Relaxed structures: Fd-3m YRh2(100) on Fm-3m Cs2PtCl6(100)

2 cells of YRh2(100) on 1 of Cs2PtCl6(100), with [010] along [011]; the film is strained by −4.0% and −4.0% in the plane and +5.0% along its normal. The learned potential PET-MAD placed the film on the substrate, for up to three pairs of terminations. DFT then relaxed up to 6 Å on each side of the interface, with the rest of the substrate held and the rest of the film rigid, and the same atoms of each slab alone.

The interface (24 Cl, 8 Cs, 4 Pt, 28 Rh and 14 Y atoms), relaxed in r2SCAN+rVV10:
78
Lattice="7.1792 0 0 0 7.1792 0 0 0 50.4" pbc="T T F"
Cl 3.586 3.583 7.532
Cs 3.584 7.176 7.644
Cl 1.931 1.933 9.9
Cl 5.252 1.936 9.894
Pt 3.591 3.585 9.884
Cl 1.926 5.231 9.894
Cl 5.25 5.236 9.892
Cl 3.592 3.588 12.218
Cs 0.002 3.587 12.441
Cs 3.591 7.175 12.497
Cl 7.177 7.177 12.695
Pt 0 0 15.035
Cl 1.654 1.654 15.035
Cl 5.526 1.654 15.035
Cl 1.654 5.526 15.035
Cl 5.526 5.526 15.035
Cl 0 0 17.374
Cs 3.59 0 17.573
Cs 0 3.59 17.573
Cl 3.59 3.59 17.773
Cl 1.936 1.936 20.111
Cl 5.243 1.936 20.111
Pt 3.59 3.59 20.111
Cl 1.936 5.243 20.111
Cl 5.243 5.243 20.111
Cl 3.588 3.587 22.449
Cs 7.172 3.573 22.61
Cs 3.584 7.17 22.64
Cl 7.158 7.16 22.75
Cl 1.667 1.614 25.146
Cl 1.667 5.503 25.136
Pt 0 7.147 25.127
Cl 5.505 1.605 25.183
Cl 5.505 5.512 25.171
Cs 7.165 3.552 27.312
Cl 0.126 7.125 27.724
Y 6.813 7.133 30.226
Y 3.346 3.55 30.374
Rh 2.521 0.925 31.333
Rh 0.496 2.603 31.327
Rh 6.075 4.469 31.328
Rh 4.058 6.177 31.334
Y 5.097 1.729 32.415
Y 1.472 5.348 32.37
Rh 0.64 0.802 33.219
Rh 2.336 2.688 33.236
Rh 4.225 4.384 33.229
Rh 5.926 6.264 33.239
Y 6.879 3.542 34.268
Y 3.279 7.123 34.261
Rh 6.002 0.867 35.213
Rh 4.16 2.619 35.21
Rh 2.408 4.458 35.206
Rh 0.573 6.211 35.207
Y 1.491 1.745 36.182
Y 5.081 5.334 36.182
Rh 4.184 0.847 37.164
Rh 5.978 2.642 37.164
Rh 0.594 4.437 37.164
Rh 2.389 6.232 37.164
Y 3.287 3.537 38.176
Y 6.876 7.127 38.176
Rh 2.407 0.829 39.139
Rh 0.588 2.647 39.129
Rh 5.997 4.419 39.139
Rh 4.177 6.237 39.129
Y 5.08 1.741 40.164
Y 1.49 5.33 40.164
Rh 0.604 0.855 41.045
Rh 4.194 4.445 41.045
Rh 2.372 2.625 41.056
Rh 5.962 6.214 41.056
Y 6.873 3.536 42.301
Y 3.284 7.126 42.301
Rh 5.982 0.845 42.909
Rh 4.189 2.64 42.906
Rh 2.393 4.434 42.909
Rh 0.599 6.23 42.906

The slab of Fm-3m Cs2PtCl6(100) alone (24 Cl, 8 Cs and 4 Pt atoms), relaxed in r2SCAN+rVV10:
36
Lattice="7.1792 0 0 0 7.1792 0 0 0 33.6" pbc="T T F"
Cl 3.586 3.583 6.757
Cs 3.584 7.176 6.869
Cl 1.931 1.933 9.125
Cl 5.252 1.936 9.119
Pt 3.591 3.585 9.109
Cl 1.926 5.231 9.119
Cl 5.25 5.236 9.117
Cl 3.592 3.588 11.443
Cs 0.002 3.587 11.666
Cs 3.591 7.175 11.722
Cl 7.177 7.177 11.92
Pt 0 0 14.26
Cl 1.654 1.654 14.26
Cl 5.526 1.654 14.26
Cl 1.654 5.526 14.26
Cl 5.526 5.526 14.26
Cl 0 0 16.599
Cs 3.59 0 16.798
Cs 0 3.59 16.798
Cl 3.59 3.59 16.997
Cl 1.936 1.936 19.336
Cl 5.243 1.936 19.336
Pt 3.59 3.59 19.336
Cl 1.936 5.243 19.336
Cl 5.243 5.243 19.336
Cl 3.589 3.59 21.676
Cs 3.588 0 21.934
Cs 0 3.59 21.878
Cl 7.174 0.002 22.159
Pt 0 0.004 24.494
Cl 1.657 1.657 24.48
Cl 5.517 1.652 24.48
Cl 1.658 5.531 24.481
Cl 5.52 5.532 24.482
Cs 7.175 3.593 26.726
Cl 0.003 0.003 26.843

The strained slab of Fd-3m YRh2(100) alone (28 Rh and 14 Y atoms), relaxed in r2SCAN+rVV10:
42
Lattice="7.1792 0 0 0 7.1792 0 0 0 25.6" pbc="T T F"
Y 3.264 3.513 6.523
Y 6.854 7.102 6.523
Rh 2.41 0.793 7.465
Rh 0.533 2.646 7.46
Rh 6 4.383 7.465
Rh 4.123 6.235 7.46
Y 5.06 1.72 8.539
Y 1.47 5.31 8.539
Rh 0.574 0.822 9.353
Rh 2.363 2.619 9.355
Rh 4.163 4.412 9.353
Rh 5.953 6.209 9.355
Y 6.854 3.516 10.404
Y 3.264 7.105 10.404
Rh 5.959 0.823 11.344
Rh 4.16 2.619 11.342
Rh 2.369 4.412 11.344
Rh 0.57 6.209 11.342
Y 1.469 1.721 12.315
Y 5.059 5.311 12.315
Rh 4.162 0.824 13.297
Rh 5.956 2.618 13.297
Rh 0.572 4.413 13.297
Rh 2.367 6.208 13.297
Y 3.265 3.514 14.309
Y 6.854 7.103 14.309
Rh 2.385 0.805 15.273
Rh 0.566 2.624 15.262
Rh 5.975 4.395 15.273
Rh 4.155 6.213 15.262
Y 5.058 1.717 16.298
Y 1.469 5.307 16.298
Rh 0.582 0.832 17.178
Rh 2.35 2.601 17.189
Rh 4.172 4.421 17.178
Rh 5.94 6.191 17.189
Y 6.851 3.513 18.434
Y 3.262 7.102 18.434
Rh 5.96 0.821 19.043
Rh 4.167 2.616 19.04
Rh 2.371 4.41 19.043
Rh 0.577 6.206 19.04

The interface (24 Cl, 8 Cs, 4 Pt, 28 Rh and 14 Y atoms), relaxed in r2SCAN+rVV10:
78
Lattice="7.1792 0 0 0 7.1792 0 0 0 48" pbc="T T F"
Cl 3.586 3.583 6.66
Cs 3.584 7.176 6.772
Cl 1.931 1.933 9.028
Cl 5.252 1.936 9.023
Pt 3.591 3.585 9.012
Cl 1.926 5.231 9.022
Cl 5.25 5.236 9.02
Cl 3.592 3.588 11.346
Cs 0.002 3.587 11.569
Cs 3.591 7.175 11.625
Cl 7.177 7.177 11.823
Pt 0 0 14.163
Cl 1.654 1.654 14.163
Cl 5.526 1.654 14.163
Cl 1.654 5.526 14.163
Cl 5.526 5.526 14.163
Cl 0 0 16.502
Cs 3.59 0 16.701
Cs 0 3.59 16.701
Cl 3.59 3.59 16.901
Cl 1.936 1.936 19.239
Cl 5.243 1.936 19.239
Pt 3.59 3.59 19.239
Cl 1.936 5.243 19.239
Cl 5.243 5.243 19.239
Cl 3.593 3.592 21.579
Cs 3.622 0 21.772
Cs 0.001 3.612 21.75
Cl 7.176 7.178 21.907
Cl 1.758 1.691 24.237
Pt 0.087 0.062 24.307
Cl 5.559 1.659 24.347
Cl 1.756 5.607 24.324
Cl 5.566 5.643 24.454
Cs 0.066 3.597 26.31
Cl 0.401 0.178 26.951
Rh 6.091 0.558 28.814
Rh 0.795 5.88 28.835
Rh 4.357 2.379 28.872
Rh 2.567 4.079 28.939
Y 1.689 1.36 29.371
Y 5.215 5.085 29.527
Rh 4.319 0.536 30.716
Rh 6.16 2.338 30.717
Rh 0.729 4.102 30.723
Rh 2.546 5.934 30.75
Y 3.432 3.21 31.589
Y 7.044 6.834 31.56
Rh 2.528 0.55 32.645
Rh 0.759 2.31 32.642
Rh 6.111 4.133 32.625
Rh 4.361 5.912 32.621
Y 5.239 1.431 33.579
Y 1.642 5.024 33.578
Rh 0.75 0.539 34.589
Rh 2.545 2.334 34.589
Rh 4.34 4.129 34.589
Rh 6.135 5.924 34.589
Y 7.032 3.231 35.571
Y 3.442 6.821 35.571
Rh 6.13 0.542 36.57
Rh 4.348 2.33 36.568
Rh 2.541 4.131 36.57
Rh 0.758 5.92 36.568
Y 1.646 1.435 37.486
Y 5.236 5.025 37.486
Rh 4.329 0.532 38.562
Rh 6.141 2.333 38.572
Rh 0.739 4.122 38.562
Rh 2.552 5.922 38.572
Y 3.442 3.228 39.337
Y 7.032 6.818 39.337
Rh 2.511 0.565 40.463
Rh 0.795 2.304 40.454
Rh 6.1 4.154 40.463
Rh 4.384 5.893 40.454
Y 5.236 1.432 41.334
Y 1.647 5.022 41.334

The strained slab of Fd-3m YRh2(100) alone (28 Rh and 14 Y atoms), relaxed in r2SCAN+rVV10:
42
Lattice="7.1792 0 0 0 7.1792 0 0 0 25.6" pbc="T T F"
Rh 6.161 0.551 6.578
Rh 4.356 2.354 6.575
Rh 2.571 4.141 6.578
Rh 0.766 5.944 6.575
Y 1.667 1.453 7.178
Y 5.256 5.043 7.178
Rh 4.348 0.544 8.439
Rh 6.164 2.361 8.443
Rh 0.758 4.133 8.439
Rh 2.574 5.95 8.443
Y 3.462 3.247 9.299
Y 7.052 6.837 9.299
Rh 2.547 0.575 10.33
Rh 0.791 2.331 10.326
Rh 6.136 4.165 10.33
Rh 4.381 5.92 10.326
Y 5.258 1.453 11.29
Y 1.668 5.043 11.29
Rh 0.77 0.557 12.3
Rh 2.564 2.351 12.3
Rh 4.359 4.146 12.3
Rh 6.154 5.941 12.3
Y 7.051 3.249 13.282
Y 3.462 6.838 13.282
Rh 6.15 0.559 14.281
Rh 4.367 2.347 14.279
Rh 2.56 4.149 14.281
Rh 0.778 5.937 14.279
Y 1.666 1.452 15.196
Y 5.256 5.042 15.196
Rh 4.348 0.549 16.273
Rh 6.161 2.35 16.283
Rh 0.759 4.139 16.273
Rh 2.571 5.939 16.283
Y 3.462 3.246 17.047
Y 7.051 6.835 17.047
Rh 2.53 0.582 18.174
Rh 0.814 2.321 18.165
Rh 6.12 4.172 18.174
Rh 4.404 5.911 18.165
Y 5.256 1.449 19.044
Y 1.666 5.039 19.044

The interface (24 Cl, 8 Cs, 4 Pt, 28 Rh and 14 Y atoms), relaxed in r2SCAN+rVV10:
78
Lattice="7.1792 0 0 0 7.1792 0 0 0 50.4" pbc="T T F"
Cl 3.586 3.583 7.689
Cs 3.584 7.176 7.801
Pt 3.591 3.585 10.041
Cl 5.25 5.236 10.049
Cl 1.931 1.933 10.057
Cl 5.252 1.936 10.052
Cl 1.926 5.231 10.051
Cl 3.592 3.588 12.375
Cs 0.002 3.587 12.598
Cs 3.591 7.175 12.654
Cl 7.177 7.177 12.852
Pt 0 0 15.192
Cl 1.654 1.654 15.192
Cl 5.526 1.654 15.192
Cl 1.654 5.526 15.192
Cl 5.526 5.526 15.192
Cl 0 0 17.531
Cs 3.59 0 17.73
Cs 0 3.59 17.73
Cl 3.59 3.59 17.93
Cl 1.936 1.936 20.268
Cl 5.243 1.936 20.268
Pt 3.59 3.59 20.268
Cl 1.936 5.243 20.268
Cl 5.243 5.243 20.268
Cl 3.589 3.588 22.609
Cs 0.002 3.578 22.774
Cs 3.576 7.178 22.793
Cl 0.006 7.177 22.932
Cl 5.467 5.523 25.306
Pt 7.148 7.154 25.331
Cl 1.656 1.593 25.4
Cl 5.46 1.595 25.365
Cl 1.666 5.54 25.383
Cs 7.126 3.574 27.362
Cl 7.057 7.039 27.904
Rh 1.457 0.062 29.651
Rh 4.835 3.395 29.832
Y 5.797 0.786 30.121
Y 2.4 4.639 30.299
Rh 3.305 0.125 31.44
Rh 1.542 1.927 31.402
Rh 6.91 3.723 31.394
Rh 5.121 5.462 31.427
Y 0.595 6.419 32.276
Y 4.205 2.76 32.354
Rh 5.179 0.133 33.312
Rh 6.947 1.937 33.297
Rh 1.562 3.763 33.288
Rh 3.342 5.534 33.327
Y 2.433 1.024 34.291
Y 6.045 4.618 34.284
Rh 6.954 0.156 35.272
Rh 5.146 1.951 35.255
Rh 3.349 3.737 35.278
Rh 1.551 5.541 35.261
Y 0.665 2.834 36.238
Y 4.255 6.424 36.238
Rh 1.563 0.142 37.22
Rh 3.357 1.937 37.22
Rh 5.152 3.732 37.22
Rh 6.947 5.526 37.22
Y 6.029 1.06 38.204
Y 2.439 4.649 38.204
Rh 3.35 0.146 39.211
Rh 1.565 1.932 39.2
Rh 6.939 3.736 39.211
Rh 5.154 5.521 39.2
Y 4.201 2.88 40.137
Y 0.611 6.47 40.137
Rh 5.127 0.174 41.104
Rh 6.904 1.956 41.097
Rh 1.537 3.764 41.104
Rh 3.314 5.546 41.097
Y 2.368 1.122 42.206
Y 5.958 4.712 42.206
Rh 4.87 2.216 42.714
Rh 1.28 5.806 42.714

The strained slab of Fd-3m YRh2(100) alone (28 Rh and 14 Y atoms), relaxed in r2SCAN+rVV10:
42
Lattice="7.1792 0 0 0 7.1792 0 0 0 26.88" pbc="T T F"
Rh 4.914 3.493 6.978
Rh 1.324 7.082 6.978
Y 5.922 0.924 7.468
Y 2.332 4.513 7.468
Rh 3.323 0.139 8.61
Rh 1.549 1.905 8.612
Rh 6.912 3.728 8.61
Rh 5.138 5.495 8.612
Y 4.205 2.8 9.525
Y 0.616 6.389 9.525
Rh 5.163 0.168 10.484
Rh 6.942 1.949 10.509
Rh 1.574 3.758 10.484
Rh 3.353 5.538 10.509
Y 2.447 1.036 11.487
Y 6.037 4.626 11.487
Rh 6.949 0.156 12.469
Rh 5.147 1.954 12.46
Rh 3.359 3.745 12.469
Rh 1.557 5.544 12.46
Y 0.667 2.841 13.436
Y 4.256 6.431 13.436
Rh 1.564 0.149 14.418
Rh 3.359 1.944 14.418
Rh 5.154 3.739 14.418
Rh 6.949 5.533 14.418
Y 6.03 1.067 15.402
Y 2.44 4.656 15.402
Rh 3.351 0.153 16.409
Rh 1.566 1.939 16.399
Rh 6.941 3.743 16.409
Rh 5.156 5.528 16.399
Y 4.202 2.887 17.335
Y 0.613 6.477 17.335
Rh 5.128 0.181 18.302
Rh 6.905 1.963 18.296
Rh 1.538 3.771 18.302
Rh 3.316 5.553 18.296
Y 2.369 1.129 19.405
Y 5.959 4.719 19.405
Rh 4.871 2.223 19.912
Rh 1.281 5.813 19.912
